Relaxed structures: Fm-3m YB12(111) on Fddd TiGe2(111)

4 cells of YB12(111) on 4 of TiGe2(111), with [10-1] along [10-1]; the film is strained by +5.0% and −4.8% in the plane and +0.2% along its normal. The learned potential PET-MAD placed the film on the substrate, for up to three pairs of terminations. DFT then relaxed up to 6 Å on each side of the interface, with the rest of the substrate held and the rest of the film rigid, and the same atoms of each slab alone.

The interface (144 B, 48 Ge, 24 Ti and 12 Y atoms), relaxed in r2SCAN+rVV10:
228
Lattice="1.2647 4.8769 0 -18.6271 4.8769 0 0 0 38.4" pbc="T T F"
Ge -8.649 2.634 7.322
Ge -3.676 2.634 7.322
Ge -17.33 7.511 7.322
Ge -12.357 7.511 7.322
Ge -15.895 5.349 7.963
Ge -10.922 5.349 7.963
Ge -5.949 5.349 7.963
Ge -0.976 5.349 7.963
Ti -6.101 2.826 8.386
Ti -1.128 2.826 8.386
Ti -14.783 7.703 8.386
Ti -9.81 7.703 8.386
Ti -13.526 4.829 9.274
Ti -8.553 4.829 9.274
Ti -3.58 4.829 9.274
Ti -17.234 9.706 9.274
Ge -3.588 2.207 9.771
Ge -17.242 7.083 9.771
Ge -12.269 7.083 9.771
Ge -7.296 7.083 9.771
Ge -16.05 4.207 10.575
Ge -11.077 4.207 10.575
Ge -6.104 4.207 10.575
Ge -1.131 4.207 10.575
Ge -1.107 1.59 10.924
Ge -14.762 6.467 10.924
Ge -9.789 6.467 10.924
Ge -4.816 6.467 10.924
Ge -13.567 3.562 11.938
Ge -8.595 3.562 11.938
Ge -3.622 3.562 11.938
Ge -17.276 8.438 11.938
Ti -17.286 5.823 12.221
Ti -12.313 5.823 12.221
Ti -7.34 5.823 12.221
Ti -2.367 5.823 12.221
Ti -6.172 2.888 13.214
Ti -1.207 2.868 13.242
Ti -11.125 2.965 13.207
Ti -14.843 7.781 13.223
Ge 0.077 5.139 13.526
Ge -14.904 5.185 13.537
Ge -4.9 5.172 13.522
Ge -9.883 5.269 13.53
Ge -3.752 2.233 14.427
Ge -8.68 2.322 14.386
Ge -12.335 7.177 14.383
Ge -17.366 7.021 14.465
Ge -2.5 4.535 14.932
Ge -7.427 4.612 14.862
Ge -12.369 4.573 15.104
Ge -16.163 9.193 15.289
Ge -14.722 6.462 15.811
Ge -5.066 6.456 15.847
Ge -1.123 1.464 15.928
Ti -5.042 3.809 15.918
Ge -9.683 6.718 15.917
Ti -13.624 8.711 15.942
Ti -0.129 3.792 15.972
Ti -9.844 4.134 15.952
Ge -7.726 3.401 17.34
Ge -2.884 2.98 17.405
Ti -3.114 5.669 17.613
Ge -17.576 6.88 17.777
Ge -15.756 5.085 17.95
Ge -12.081 7.879 17.901
Ti -13.163 5.562 18.023
Ti -16.966 9.29 18.134
Ge -5.67 4.529 18.215
Ge -10.518 4.885 18.248
Ge -0.866 4.866 18.193
Ti -7.972 6.346 18.186
B -2.544 1.851 19.482
B -2.047 3.544 19.579
B -4.281 1.612 19.711
B -7.335 2.353 19.669
B -5.61 2.732 19.726
B -10.392 3.03 19.658
B -8.697 3.416 19.692
B -14.485 6.785 19.733
B -13.556 3.914 19.837
B -11.803 4.24 19.838
B -16.701 4.698 19.843
B -14.797 5.12 19.831
B -6.552 5.632 19.785
B -18.015 5.939 19.834
B -9.557 6.267 19.794
B -12.781 7.093 19.763
B -17.539 7.648 19.818
B -15.786 7.937 19.8
B -1.071 0.696 19.872
B -0.24 3.88 19.906
B -11.464 5.887 19.852
B -3.366 4.815 19.97
B -8.238 5.052 20.033
B -5.012 4.297 20.09
B -3.354 1.154 21.166
B -7.713 3.359 21.204
B -2.271 4.305 21.247
B -9.924 7.322 21.232
B -12.534 3.65 21.305
B -0.585 4.896 21.315
B -7.091 4.963 21.324
B -16.971 5.644 21.306
B -15.217 6.095 21.272
B -11.733 6.875 21.268
B -16.555 7.322 21.294
B -5.911 3.613 21.368
Y -0.681 2.294 21.939
Y -14.085 8.393 21.895
Y -10.119 4.741 21.952
Y -4.801 5.971 21.981
B -3.578 2.074 22.632
B -8.438 2.689 22.637
B -4.869 3.359 22.726
B -3.064 3.728 22.654
B -12.869 4.578 22.681
B 0.418 4.625 22.721
B -17.701 5.016 22.684
B -14.202 5.829 22.694
B -7.493 5.866 22.69
B -12.437 6.258 22.674
B -8.915 7.037 22.684
B -16.904 8.224 22.68
B -4.322 1.494 24.136
B -2.542 1.868 24.124
B -7.392 2.332 24.117
B -5.689 2.688 24.142
B -8.759 3.534 24.139
B -2.103 3.551 24.117
B -13.635 3.932 24.136
B -0.4 3.907 24.142
B -11.856 4.306 24.124
B -16.706 4.77 24.117
B -3.47 4.753 24.139
B -15.002 5.126 24.142
B -8.346 5.152 24.136
B -6.567 5.525 24.124
B -18.073 5.972 24.139
B -11.417 5.99 24.117
B -9.713 6.346 24.142
B -12.784 7.191 24.139
B -17.66 7.59 24.136
B -15.88 7.964 24.124
B -1.228 0.715 24.152
B -10.542 3.154 24.152
B -5.253 4.373 24.152
B -14.566 6.811 24.152
B -0.185 0.445 25.604
B -4.647 2.428 25.599
B -9.498 2.883 25.604
B -2.87 2.858 25.58
B 0.642 3.647 25.599
B -4.209 4.102 25.604
B -13.961 4.866 25.599
B -12.184 5.297 25.58
B -8.672 6.086 25.599
B -13.523 6.541 25.604
B -6.895 6.516 25.58
B -16.208 8.954 25.58
Y -7.002 3.936 26.302
Y -1.713 5.155 26.302
Y -16.316 6.375 26.302
Y -11.026 7.594 26.302
B -0.507 1.346 26.99
B -5.371 1.804 26.981
B -1.846 2.59 27.006
B -0.081 3.023 26.981
B -9.82 3.785 26.99
B -14.684 4.243 26.981
B -11.159 5.029 27.006
B -4.531 5.004 26.99
B -9.395 5.462 26.981
B -5.87 6.248 27.006
B -13.845 7.443 26.99
B -15.184 8.686 27.006
B -1.274 0.69 28.441
B -4.351 1.526 28.425
B -2.649 1.889 28.449
B -5.717 2.732 28.441
B -10.588 3.128 28.441
B -8.815 3.5 28.445
B -13.665 3.965 28.425
B -0.428 3.952 28.441
B -11.963 4.327 28.449
B -5.298 4.348 28.441
B -3.526 4.719 28.445
B -15.03 5.171 28.441
B -8.376 5.184 28.425
B -6.674 5.547 28.449
B -18.129 5.938 28.445
B -9.741 6.39 28.441
B -14.612 6.786 28.441
B -12.84 7.157 28.445
B -17.689 7.622 28.425
B -15.987 7.985 28.449
B -7.506 2.349 28.47
B -2.217 3.568 28.47
B -16.82 4.788 28.47
B -11.53 6.007 28.47
B -1.608 1.648 29.898
B -6.458 2.075 29.912
B 0.104 2.077 29.892
B -1.169 3.295 29.912
B -10.921 4.087 29.898
B -15.772 4.514 29.912
B -9.21 4.516 29.892
B -5.632 5.306 29.898
B -10.483 5.733 29.912
B -3.921 5.735 29.892
B -14.946 7.744 29.898
B -13.234 8.174 29.892
Y -3.992 3.147 30.591
Y -13.306 5.586 30.591
Y -8.017 6.805 30.591
Y -17.33 9.243 30.591
B -2.479 0.973 31.119
B -6.896 3.1 31.122
B -11.792 3.412 31.119
B -8.05 4.213 31.111
B -1.607 4.319 31.122
B -6.503 4.631 31.119
B -2.761 5.433 31.111
B -16.209 5.539 31.122
B -17.363 6.652 31.111
B -10.92 6.758 31.122
B -15.817 7.07 31.119
B -12.074 7.871 31.111

The strained slab of Fm-3m YB12(111) alone (144 B and 12 Y atoms), relaxed in r2SCAN+rVV10:
156
Lattice="1.2647 4.8769 0 -18.6271 4.8769 0 0 0 25.6" pbc="T T F"
B -17.282 9.135 6.832
B -0.127 5.179 6.854
B -7.374 2.159 7.117
B -11.966 4.351 7.068
B -3.347 4.379 7.082
B -16.855 4.881 7.148
B -12.384 5.894 7.137
B -15.974 8.095 7.094
B -5.75 2.308 7.161
B -10.749 3.239 7.173
B -13.767 4.217 7.169
B -15.168 5.287 7.239
B -7.418 5.992 7.192
B -4.317 1.159 7.316
B -2.329 1.632 7.283
B -8.951 2.893 7.257
B -1.943 3.366 7.341
B -4.779 3.585 7.266
B -0.202 3.62 7.353
B -9.025 6.518 7.448
B -14.7 7.025 7.417
B -12.967 7.441 7.351
B -8.505 4.761 7.466
B -17.508 7.497 7.546
B -7.795 3.327 8.618
B -12.779 3.577 8.606
B -7.161 4.925 8.64
B -17.09 5.838 8.609
B -3.263 1.263 8.73
B -5.943 3.635 8.663
B -2.523 4.498 8.69
B -0.739 4.886 8.668
B -11.82 6.74 8.665
B -10.11 7.223 8.682
B -15.256 6.141 8.822
B -16.397 7.381 8.799
Y -10.251 4.749 9.431
Y -4.847 5.931 9.407
Y -0.892 2.314 9.501
Y -14.192 8.469 9.463
B -17.845 5.162 10.043
B -3.611 2.173 10.117
B -8.522 2.665 10.072
B -4.981 3.359 10.135
B -3.235 3.864 10.111
B -12.975 4.519 10.086
B 0.313 4.622 10.107
B -7.588 5.827 10.094
B -12.501 6.195 10.114
B -9.007 7.005 10.128
B -16.889 8.338 10.123
B -14.243 5.822 10.171
B -7.484 2.35 11.55
B -2.195 3.569 11.55
B -16.797 4.789 11.55
B -11.508 6.008 11.55
B -1.32 0.733 11.585
B -4.413 1.512 11.569
B -2.634 1.886 11.557
B -5.78 2.706 11.575
B -10.633 3.172 11.585
B -8.851 3.552 11.571
B -0.491 3.925 11.575
B -13.727 3.951 11.569
B -11.947 4.324 11.557
B -5.344 4.391 11.585
B -3.562 4.771 11.571
B -15.094 5.144 11.575
B -8.438 5.17 11.569
B -6.658 5.544 11.557
B -18.164 5.99 11.571
B -9.805 6.364 11.575
B -14.658 6.83 11.585
B -12.875 7.21 11.571
B -17.751 7.608 11.569
B -15.972 7.982 11.557
B -0.276 0.463 13.037
B -4.739 2.446 13.032
B -9.59 2.901 13.037
B -2.962 2.877 13.013
B 0.55 3.666 13.032
B -4.301 4.121 13.037
B -14.053 4.885 13.032
B -12.275 5.315 13.013
B -8.763 6.104 13.032
B -6.986 6.534 13.013
B -13.614 6.559 13.037
B -16.3 8.973 13.013
Y -7.093 3.954 13.735
Y -1.804 5.174 13.735
Y -16.407 6.393 13.735
Y -11.118 7.612 13.735
B -0.598 1.365 14.422
B -5.462 1.822 14.414
B -1.937 2.608 14.439
B -0.173 3.042 14.414
B -9.912 3.803 14.422
B -14.776 4.261 14.414
B -11.251 5.047 14.439
B -4.623 5.022 14.422
B -9.486 5.48 14.414
B -5.962 6.266 14.439
B -13.936 7.461 14.422
B -15.275 8.705 14.439
B -1.365 0.708 15.874
B -4.443 1.544 15.858
B -2.741 1.907 15.882
B -7.598 2.368 15.903
B -5.808 2.751 15.874
B -10.679 3.147 15.874
B -8.907 3.518 15.878
B -2.308 3.587 15.903
B -13.756 3.983 15.858
B -0.519 3.97 15.874
B -12.054 4.346 15.882
B -5.39 4.366 15.874
B -3.618 4.737 15.878
B -16.911 4.806 15.903
B -15.122 5.189 15.874
B -8.467 5.202 15.858
B -6.765 5.565 15.882
B -18.22 5.957 15.878
B -11.622 6.025 15.903
B -9.832 6.408 15.874
B -14.703 6.804 15.874
B -12.931 7.176 15.878
B -17.781 7.641 15.858
B -16.079 8.003 15.882
B -1.699 1.666 17.331
B -6.55 2.094 17.345
B 0.012 2.096 17.325
B -1.261 3.313 17.345
B -11.013 4.105 17.331
B -15.863 4.532 17.345
B -9.301 4.534 17.325
B -5.724 5.324 17.331
B -10.574 5.751 17.345
B -4.012 5.753 17.325
B -15.037 7.763 17.331
B -13.326 8.192 17.325
Y -4.084 3.166 18.024
Y -13.397 5.604 18.024
Y -8.108 6.823 18.024
Y -17.422 9.262 18.024
B -8.141 4.232 18.544
B -2.852 5.451 18.544
B -17.455 6.67 18.544
B -12.166 7.889 18.544
B -2.57 0.992 18.551
B -6.987 3.119 18.555
B -11.884 3.43 18.551
B -1.698 4.338 18.555
B -6.595 4.65 18.551
B -16.301 5.557 18.555
B -11.011 6.776 18.555
B -15.908 7.088 18.551

The interface (144 B, 48 Ge, 24 Ti and 12 Y atoms), relaxed in r2SCAN+rVV10:
228
Lattice="1.2647 4.8769 0 -18.6271 4.8769 0 0 0 38.4" pbc="T T F"
Ge -8.649 2.634 7.238
Ge -3.676 2.634 7.238
Ge -17.33 7.511 7.238
Ge -12.357 7.511 7.238
Ge -15.895 5.349 7.879
Ge -10.922 5.349 7.879
Ge -5.949 5.349 7.879
Ge -0.976 5.349 7.879
Ti -6.101 2.826 8.303
Ti -1.128 2.826 8.303
Ti -14.783 7.703 8.303
Ti -9.81 7.703 8.303
Ti -13.526 4.829 9.19
Ti -8.553 4.829 9.19
Ti -3.58 4.829 9.19
Ti -17.234 9.706 9.19
Ge -3.588 2.207 9.687
Ge -17.242 7.083 9.687
Ge -12.269 7.083 9.687
Ge -7.296 7.083 9.687
Ge -16.05 4.207 10.491
Ge -11.077 4.207 10.491
Ge -6.104 4.207 10.491
Ge -1.131 4.207 10.491
Ge -1.107 1.59 10.841
Ge -14.762 6.467 10.841
Ge -9.789 6.467 10.841
Ge -4.816 6.467 10.841
Ge -13.567 3.562 11.854
Ge -8.595 3.562 11.854
Ge -3.622 3.562 11.854
Ge -17.276 8.438 11.854
Ti -17.286 5.823 12.137
Ti -12.313 5.823 12.137
Ti -7.34 5.823 12.137
Ti -2.367 5.823 12.137
Ti -11.096 2.94 13.104
Ti -6.128 2.928 13.113
Ti -1.175 2.914 13.104
Ti -14.815 7.789 13.095
Ge -14.862 5.206 13.434
Ge -1.221 0.324 13.476
Ge -4.895 5.213 13.466
Ge -9.878 5.253 13.514
Ge -17.361 7.031 14.346
Ge -7.418 7.119 14.332
Ge -3.694 2.231 14.423
Ge -12.329 7.095 14.412
Ge -7.412 4.537 14.779
Ge -2.458 4.489 14.808
Ge -16.108 9.284 14.833
Ge -12.356 4.488 14.866
Ge -14.772 6.58 15.662
Ge -6.125 1.627 15.821
Ge -1.271 1.584 15.797
Ti -0.021 3.767 15.81
Ti -14.887 3.934 15.829
Ti -9.887 3.892 15.829
Ti -4.999 3.926 15.919
Ge -9.893 6.585 15.873
Ti -3.704 1.052 17.057
Ti -12.469 5.92 17.116
Ge -7.58 3.241 17.157
Ti -17.579 5.368 17.216
Ti -7.505 5.775 17.253
Ge -2.936 3.453 17.621
Ge -16.871 7.747 17.687
Ge -13.205 3.477 17.782
Ge -0.223 4.996 18.003
Ge -10.129 5.092 17.991
Ge -15.047 5.361 17.956
Ge -4.899 5.342 18.248
B -4.934 1.887 19.428
B -12.451 4.836 19.439
B -13.716 6.034 19.439
B -0.191 0.192 19.534
B -3.242 2.37 19.458
B -4.596 3.561 19.547
B -8.84 5.677 19.46
B -7.091 6.047 19.537
B -16.433 8.682 19.525
B 0.483 3.462 19.651
B -14.09 4.383 19.7
B -8.319 7.194 19.729
Y -7.267 3.504 20.19
Y -2.145 4.723 20.248
Y -11.279 7.115 20.237
Y -16.608 6.066 20.304
B -14.136 6.974 20.827
B -0.664 1.028 20.917
B -2.124 2.126 20.873
B -0.39 2.72 20.868
B -10.029 3.388 20.896
B -4.825 4.511 20.929
B -11.396 4.553 20.872
B -9.626 5.056 20.872
B -4.34 6.18 20.906
B -15.38 8.307 20.898
B -6.099 5.804 20.955
B -13.61 8.6 20.963
B -6 2.284 22.335
B -8.631 4.745 22.319
B -0.271 5.199 22.321
B -11.766 5.606 22.312
B -9.987 5.982 22.337
B -14.874 6.36 22.33
B -13.083 6.782 22.268
B -17.979 7.219 22.307
B -9.585 7.592 22.344
B -2.906 1.482 22.369
B -9.057 3.065 22.369
B -2.468 3.153 22.362
B -0.7 3.595 22.351
B -12.191 3.932 22.394
B -5.586 3.892 22.367
B -3.793 4.296 22.36
B -15.297 4.749 22.353
B -6.925 5.102 22.367
B -18.376 5.53 22.385
B -3.348 5.98 22.368
B -6.494 6.782 22.411
B -16.237 7.594 22.367
B -12.634 8.453 22.413
B -15.791 9.258 22.381
B -1.886 1.235 23.817
B -0.108 1.643 23.81
B -1.423 2.908 23.811
B -11.165 3.63 23.826
B -9.41 4.08 23.807
B -5.904 4.849 23.822
B -10.768 5.32 23.796
B -4.13 5.288 23.818
B -5.458 6.527 23.834
B -15.207 7.284 23.809
B -13.439 7.714 23.809
B -14.774 8.968 23.83
Y -4.266 2.723 24.511
Y 1.023 3.942 24.511
Y -13.58 5.161 24.511
Y -8.29 6.38 24.511
B -7.056 2.562 25.213
B -8.396 3.807 25.228
B -1.767 3.781 25.213
B -6.622 4.239 25.211
B -16.37 5.001 25.213
B -3.107 5.026 25.228
B -1.333 5.458 25.211
B -17.709 6.245 25.228
B -11.081 6.22 25.213
B -15.936 6.677 25.211
B -12.42 7.464 25.228
B -10.647 7.896 25.211
B 0.152 0.661 26.685
B -2.919 1.507 26.68
B -6.016 2.28 26.666
B 0.588 2.346 26.694
B -9.162 3.1 26.685
B -2.506 3.125 26.678
B -0.726 3.499 26.666
B -12.232 3.946 26.68
B -5.576 3.963 26.659
B -3.873 4.319 26.685
B -15.329 4.718 26.666
B -8.726 4.785 26.694
B -6.943 5.165 26.68
B -0.287 5.182 26.659
B -11.819 5.564 26.678
B -10.04 5.938 26.666
B -3.437 6.004 26.694
B -14.89 6.402 26.659
B -13.186 6.758 26.685
B -6.53 6.783 26.678
B -16.257 7.603 26.68
B -9.601 7.621 26.659
B -12.75 8.443 26.694
B -15.843 9.221 26.678
B -8.173 2.893 28.117
B -6.398 3.268 28.118
B -2.884 4.113 28.117
B -1.109 4.488 28.118
B -17.487 5.332 28.117
B -15.712 5.707 28.118
B -12.197 6.551 28.117
B -10.422 6.926 28.118
B -7.671 4.547 28.16
B -2.381 5.766 28.16
B -16.984 6.985 28.16
B -11.695 8.205 28.16
Y -1.21 1.912 28.777
Y -10.524 4.351 28.777
Y -5.234 5.57 28.777
Y -14.548 8.008 28.777
B -3.655 3.492 29.479
B -12.969 5.931 29.479
B -7.679 7.15 29.479
B -16.993 9.588 29.479
B -3.932 1.794 29.587
B -5.364 3.015 29.585
B -13.246 4.232 29.587
B -0.075 4.234 29.585
B -14.678 5.453 29.585
B -7.957 5.452 29.587
B -9.389 6.673 29.585
B -17.27 7.89 29.587
B -2.797 2.857 30.828
B -12.11 5.296 30.828
B -6.821 6.515 30.828
B -16.134 8.954 30.828
B -0.304 0.537 30.901
B -6.401 2.126 30.945
B 0.28 2.256 30.946
B -9.617 2.976 30.901
B -1.112 3.345 30.945
B -4.328 4.195 30.901
B -15.714 4.564 30.945
B -9.034 4.695 30.946
B -10.425 5.784 30.945
B -3.745 5.914 30.946
B -13.642 6.634 30.901
B -13.058 8.352 30.946
B -3.295 1.235 31.19
B -12.609 3.674 31.19
B -5.956 3.765 31.203
B -7.319 4.893 31.19
B -0.666 4.984 31.203
B -15.269 6.203 31.203
B -16.633 7.331 31.19
B -9.98 7.422 31.203

The strained slab of Fm-3m YB12(111) alone (144 B and 12 Y atoms), relaxed in r2SCAN+rVV10:
156
Lattice="1.2647 4.8769 0 -18.6271 4.8769 0 0 0 25.6" pbc="T T F"
B -4.766 2.047 7.04
B 0.523 3.267 7.04
B -4.355 3.583 7.042
B -14.08 4.486 7.04
B 0.934 4.802 7.042
B -8.791 5.705 7.039
B -13.668 6.021 7.042
B -8.379 7.24 7.042
B -3.22 2.456 7.059
B -12.533 4.895 7.059
B -7.244 6.114 7.059
B -16.558 8.552 7.059
Y -7.294 3.522 7.531
Y -2.005 4.741 7.531
Y -16.608 5.96 7.531
Y -11.319 7.179 7.531
B -0.353 2.587 8.238
B -9.666 5.025 8.238
B -4.377 6.245 8.238
B -13.691 8.683 8.238
B -0.764 0.939 8.252
B -2.062 2.151 8.285
B -10.077 3.378 8.252
B -11.376 4.59 8.285
B -4.788 4.597 8.252
B -6.086 5.809 8.285
B -14.102 7.035 8.252
B -15.4 8.247 8.285
B -2.907 1.46 9.724
B -6.006 2.316 9.685
B -9.079 3.08 9.708
B -2.473 3.143 9.742
B -0.717 3.535 9.685
B -12.221 3.899 9.724
B -5.587 3.927 9.686
B -3.79 4.3 9.708
B -15.32 4.754 9.685
B -8.647 4.752 9.683
B -6.932 5.118 9.724
B -0.298 5.146 9.686
B -18.393 5.519 9.708
B -11.787 5.581 9.742
B -10.031 5.974 9.685
B -3.358 5.971 9.683
B -14.9 6.365 9.686
B -13.104 6.738 9.708
B -6.498 6.801 9.742
B -17.96 7.191 9.683
B -16.245 7.556 9.724
B -9.611 7.584 9.686
B -12.671 8.41 9.683
B -15.811 9.239 9.742
B -1.882 1.201 11.169
B -0.11 1.638 11.164
B -1.434 2.885 11.176
B -11.195 3.64 11.168
B -9.423 4.076 11.164
B -5.906 4.859 11.169
B -10.748 5.324 11.176
B -4.134 5.295 11.164
B -5.459 6.543 11.176
B -15.22 7.297 11.168
B -13.448 7.734 11.164
B -14.772 8.981 11.176
Y -4.271 2.724 11.867
Y 1.018 3.943 11.867
Y -13.585 5.162 11.867
Y -8.296 6.382 11.867
B -7.062 2.564 12.57
B -8.401 3.808 12.585
B -1.773 3.783 12.57
B -6.628 4.24 12.568
B -16.375 5.002 12.57
B -3.112 5.027 12.585
B -1.339 5.459 12.568
B -17.715 6.247 12.585
B -11.086 6.221 12.57
B -15.941 6.678 12.568
B -12.426 7.466 12.585
B -10.652 7.898 12.568
B 0.146 0.663 14.041
B -2.924 1.509 14.037
B -6.021 2.281 14.023
B -9.167 3.101 14.041
B -2.511 3.127 14.034
B -0.732 3.501 14.023
B -12.238 3.947 14.037
B -5.582 3.965 14.016
B -3.878 4.321 14.041
B -15.334 4.72 14.023
B -6.949 5.166 14.037
B -0.293 5.184 14.016
B -11.825 5.565 14.034
B -10.045 5.939 14.023
B -14.895 6.403 14.016
B -13.192 6.759 14.041
B -6.536 6.784 14.034
B -16.262 7.605 14.037
B -9.606 7.622 14.016
B -15.849 9.223 14.034
B 0.582 2.348 14.05
B -8.731 4.786 14.05
B -3.442 6.006 14.05
B -12.756 8.444 14.05
B -8.178 2.895 15.473
B -6.404 3.27 15.474
B -2.889 4.114 15.473
B -7.676 4.548 15.516
B -1.114 4.489 15.474
B -17.492 5.333 15.473
B -15.717 5.708 15.474
B -2.387 5.768 15.516
B -12.203 6.553 15.473
B -10.428 6.928 15.474
B -16.99 6.987 15.516
B -11.701 8.206 15.516
Y -1.216 1.914 16.133
Y -10.529 4.352 16.133
Y -5.24 5.572 16.133
Y -14.554 8.01 16.133
B -3.661 3.494 16.835
B -12.974 5.932 16.835
B -7.685 7.151 16.835
B -16.999 9.59 16.835
B -3.938 1.795 16.943
B -5.37 3.016 16.941
B -13.251 4.234 16.943
B -0.081 4.236 16.941
B -14.684 5.455 16.941
B -7.962 5.453 16.943
B -9.394 6.674 16.941
B -17.276 7.892 16.943
B -2.802 2.859 18.185
B -12.116 5.297 18.185
B -6.827 6.516 18.185
B -16.14 8.955 18.185
B -0.309 0.539 18.257
B -6.406 2.127 18.301
B 0.274 2.258 18.303
B -9.623 2.977 18.257
B -1.117 3.347 18.301
B -4.333 4.197 18.257
B -15.72 4.566 18.301
B -9.039 4.696 18.303
B -10.431 5.785 18.301
B -3.75 5.915 18.303
B -13.647 6.635 18.257
B -13.064 8.354 18.303
B -3.3 1.236 18.546
B -12.614 3.675 18.546
B -7.325 4.894 18.546
B -16.639 7.333 18.546
B -5.961 3.766 18.559
B -0.672 4.985 18.559
B -15.275 6.205 18.559
B -9.985 7.424 18.559
